Relaxed structures: R32 Ni3S2(10-11) on R3m MoS2(0001)

5 cells of Ni3S2(10-11) on 9 of MoS2(0001), with [1-210] along [10-10]; the film is strained by +0.1% and −2.8% in the plane and +1.6% along its normal. The learned potential PET-MAD placed the film on the substrate, for up to three pairs of terminations. DFT then relaxed up to 6 Å on each side of the interface, with the rest of the substrate held and the rest of the film rigid, and the same atoms of each slab alone.

The interface (36 Mo, 45 Ni and 102 S atoms), relaxed in r2SCAN+rVV10:
183
Lattice="0 5.5037 0 -14.299 -2.7519 0 0 0 48" pbc="T T F"
S -12.712 -1.825 6.814
S -9.535 -1.825 6.814
S -11.123 0.926 6.814
S -7.946 0.926 6.814
S -4.768 0.926 6.814
S -1.591 0.926 6.814
S -6.357 3.678 6.814
S -3.18 3.678 6.814
S -0.002 3.678 6.814
Mo -12.713 0.009 8.368
Mo -9.535 0.008 8.368
Mo -6.358 0.008 8.368
Mo -3.18 0.009 8.368
Mo -0.003 0.009 8.368
Mo -11.124 2.76 8.368
Mo -7.946 2.76 8.368
Mo -4.769 2.76 8.368
Mo -1.591 2.76 8.368
S -12.712 -1.824 9.922
S -9.535 -1.824 9.922
S -11.123 0.928 9.922
S -7.946 0.927 9.922
S -4.768 0.927 9.922
S -1.591 0.928 9.922
S -6.357 3.679 9.922
S -3.179 3.679 9.922
S -0.002 3.679 9.922
S -12.71 0 12.957
S -9.533 0 12.957
S -6.355 0 12.957
S -3.178 0 12.957
S 0 0 12.957
S -11.121 2.752 12.957
S -7.944 2.752 12.957
S -4.766 2.752 12.957
S -1.589 2.752 12.957
Mo -11.121 -0.917 14.511
Mo -7.944 -0.917 14.511
Mo -4.766 -0.917 14.511
Mo -12.71 1.835 14.511
Mo -9.533 1.835 14.511
Mo -6.355 1.835 14.511
Mo -3.178 1.835 14.511
Mo 0 1.835 14.511
Mo -1.589 4.586 14.511
S -12.71 0 16.066
S -9.533 0 16.066
S -6.355 0 16.066
S -3.178 0 16.066
S 0 0 16.066
S -11.121 2.752 16.066
S -7.944 2.752 16.066
S -4.766 2.752 16.066
S -1.589 2.752 16.066
S -11.121 -0.917 19.16
S -7.944 -0.917 19.16
S -4.766 -0.917 19.16
S -12.71 1.835 19.16
S -9.533 1.835 19.16
S -6.355 1.835 19.16
S -3.178 1.835 19.16
S 0 1.835 19.16
S -1.589 4.586 19.16
Mo -12.71 -1.835 20.714
Mo -9.533 -1.835 20.714
Mo -11.121 0.917 20.714
Mo -7.944 0.917 20.714
Mo -4.766 0.917 20.714
Mo -1.589 0.917 20.714
Mo -6.355 3.669 20.714
Mo -3.178 3.669 20.714
Mo 0 3.669 20.714
S -11.121 -0.917 22.269
S -7.944 -0.917 22.269
S -4.766 -0.917 22.269
S -12.71 1.835 22.269
S -9.533 1.835 22.269
S -6.355 1.835 22.269
S -3.178 1.835 22.269
S 0 1.835 22.269
S -1.589 4.586 22.269
S -7.93 0.9 25.244
S -12.689 -1.837 25.277
S -14.278 0.905 25.251
S -11.133 0.918 25.282
S -4.759 0.921 25.321
S -1.614 0.904 25.259
S -9.548 3.662 25.253
S -6.305 3.658 25.285
S -3.201 3.669 25.306
Mo -12.703 -0.01 26.843
Mo -9.537 0.002 26.799
Mo -6.357 -0.01 26.836
Mo -14.294 2.749 26.792
Mo -11.117 2.734 26.845
Mo -7.934 2.754 26.775
Mo -1.579 2.76 26.793
Mo -3.184 -0.011 26.863
Mo -4.753 2.734 26.897
S -9.487 -1.822 28.336
S -7.965 0.946 28.322
S -1.564 0.947 28.32
S -0.009 3.685 28.347
S -12.731 -1.865 28.394
S -11.113 0.881 28.442
S -6.39 3.656 28.389
S -4.804 0.863 28.469
S -3.106 3.654 28.45
Ni -2.743 3.615 30.841
Ni -11.216 0.798 30.881
Ni -5.418 0.741 30.959
Ni -14.01 -1.99 31.114
S -13.261 0.025 31.08
S -7.493 0.035 31.081
S -1.767 0.053 31.095
S -10.39 2.798 31.12
S -4.732 2.782 31.112
Ni -8.345 3.56 31.119
Ni -9.007 1.351 32.021
Ni -3.265 1.383 31.997
Ni -0.45 4.093 32.032
Ni -11.849 -1.379 32.057
Ni -6.144 4.115 32.083
S -10.465 0.056 33.039
S -4.726 0.062 33.046
S -1.897 2.799 33.036
Ni -12.579 0.728 33.084
Ni -6.856 0.73 33.106
Ni -1.16 0.718 33.141
S -13.314 2.784 33.077
S -7.606 2.786 33.075
Ni -9.744 3.473 33.15
Ni -3.989 3.492 33.082
Ni -13.974 -2.015 35.09
S -1.81 0.049 35.126
S -13.244 0.053 35.109
S -7.522 0.054 35.112
Ni -11.123 0.736 35.081
Ni -5.394 0.741 35.083
S -10.39 2.798 35.132
S -4.66 2.807 35.11
Ni -8.256 3.489 35.091
Ni -2.54 3.486 35.078
Ni -11.832 -1.381 36.124
Ni -8.972 1.371 36.124
Ni -3.253 1.371 36.124
Ni -6.113 4.123 36.124
Ni -0.393 4.123 36.124
S -10.418 0.053 37.132
S -4.699 0.053 37.132
S -13.278 2.804 37.132
S -7.558 2.804 37.132
S -1.839 2.804 37.132
Ni -12.548 0.737 37.16
Ni -6.828 0.737 37.16
Ni -1.109 0.737 37.16
Ni -9.688 3.488 37.16
Ni -3.968 3.488 37.16
Ni -13.913 -2.027 39.128
Ni -11.054 0.724 39.128
Ni -5.334 0.724 39.128
Ni -8.194 3.476 39.128
Ni -2.474 3.476 39.128
S -13.217 0.058 39.175
S -7.498 0.058 39.175
S -1.778 0.058 39.175
S -10.357 2.81 39.175
S -4.638 2.81 39.175
Ni -11.829 -1.364 40.227
Ni -8.969 1.387 40.227
Ni -3.249 1.387 40.227
Ni -6.109 4.139 40.227
Ni -0.389 4.139 40.227
Ni -12.488 0.866 41.107
Ni -6.768 0.866 41.107
Ni -1.049 0.866 41.107
Ni -9.628 3.618 41.107
Ni -3.909 3.618 41.107
S -10.468 0.087 41.251
S -4.748 0.088 41.251
S -13.328 2.839 41.251
S -7.608 2.839 41.251
S -1.889 2.839 41.251

The strained slab of R32 Ni3S2(10-11) alone (45 Ni and 30 S atoms), relaxed in r2SCAN+rVV10:
75
Lattice="0 5.5037 0 -14.299 -2.7519 0 0 0 24" pbc="T T F"
S -13.181 0.093 6.851
S -7.461 0.093 6.851
S -1.742 0.094 6.851
S -10.321 2.845 6.851
S -4.602 2.845 6.851
Ni -14.024 -1.883 7.023
Ni -11.164 0.869 7.022
Ni -5.445 0.869 7.022
Ni -8.305 3.62 7.022
Ni -2.585 3.621 7.022
Ni -11.816 -1.364 7.902
Ni -8.957 1.388 7.902
Ni -3.237 1.388 7.902
Ni -6.097 4.14 7.902
Ni -0.378 4.14 7.902
S -10.418 0.058 8.945
S -4.699 0.058 8.945
S -13.278 2.809 8.945
S -7.558 2.81 8.945
S -1.839 2.809 8.945
Ni -12.582 0.727 8.998
Ni -6.862 0.727 8.997
Ni -1.143 0.727 8.998
Ni -9.722 3.479 8.997
Ni -4.003 3.479 8.997
Ni -13.964 -2.021 10.965
S -13.234 0.05 10.992
S -7.514 0.05 10.992
S -1.795 0.05 10.992
Ni -11.105 0.731 10.965
Ni -5.385 0.731 10.964
S -10.374 2.802 10.992
S -4.654 2.802 10.992
Ni -8.245 3.483 10.965
Ni -2.525 3.483 10.965
Ni -11.821 -1.385 12.004
Ni -8.961 1.367 12.004
Ni -3.242 1.367 12.004
Ni -6.102 4.119 12.004
Ni -0.382 4.119 12.004
S -10.407 0.048 13.012
S -4.687 0.049 13.012
Ni -12.537 0.732 13.04
Ni -6.817 0.732 13.04
Ni -1.098 0.732 13.04
S -13.267 2.8 13.012
S -7.547 2.8 13.012
S -1.828 2.8 13.012
Ni -9.677 3.484 13.04
Ni -3.957 3.484 13.04
Ni -13.902 -2.032 15.008
Ni -11.043 0.72 15.008
Ni -5.323 0.72 15.008
Ni -8.183 3.472 15.008
Ni -2.463 3.472 15.008
S -13.206 0.054 15.055
S -7.487 0.054 15.055
S -1.767 0.054 15.055
S -10.346 2.806 15.055
S -4.627 2.806 15.055
Ni -11.817 -1.368 16.107
Ni -8.958 1.383 16.107
Ni -3.238 1.383 16.107
Ni -6.098 4.135 16.107
Ni -0.378 4.135 16.107
Ni -12.477 0.862 16.987
Ni -6.757 0.862 16.987
Ni -1.038 0.862 16.987
Ni -9.617 3.614 16.987
Ni -3.897 3.614 16.987
S -10.457 0.083 17.131
S -4.737 0.083 17.131
S -13.317 2.835 17.131
S -7.597 2.835 17.131
S -1.878 2.835 17.131
